Relaxed crystal structures

Na2SnO3 (C2/m), relaxed in HSE06:
{"group": "C2/m", "cell": {"a": 5.536, "b": 9.572, "c": 5.777, "beta": 109.05}, "sites": [["Na", "2a", 0, 0, 0], ["Na", "2d", 0, 0.5, 0.5], ["Na", "4g", 0, 0.3413, 0], ["Sn", "4h", 0, 0.1673, 0.5], ["O", "4i", 0.2012, 0, 0.7112], ["O", "8j", 0.2429, 0.1851, 0.2901]]}

Rb2SnO3 (Cmcm), relaxed in HSE06:
{"group": "Cmcm", "cell": {"a": 10.726, "b": 7.487, "c": 5.772}, "sites": [["Rb", "8g", 0.1607, 0.1407, 0.25], ["Sn", "4c", 0, 0.5856, 0.25], ["O", "4c", 0, 0.8433, 0.25], ["O", "8e", 0.3762, 0, 0]]}

K2Sn2O3 (R-3m), relaxed in HSE06:
{"group": "R-3m", "cell": {"a": 6.037, "c": 14.369}, "sites": [["K", "3a", 0, 0, 0], ["K", "3b", 0, 0, 0.5], ["Sn", "6c", 0, 0, 0.24], ["O", "9d", 0.5, 0, 0.5]]}
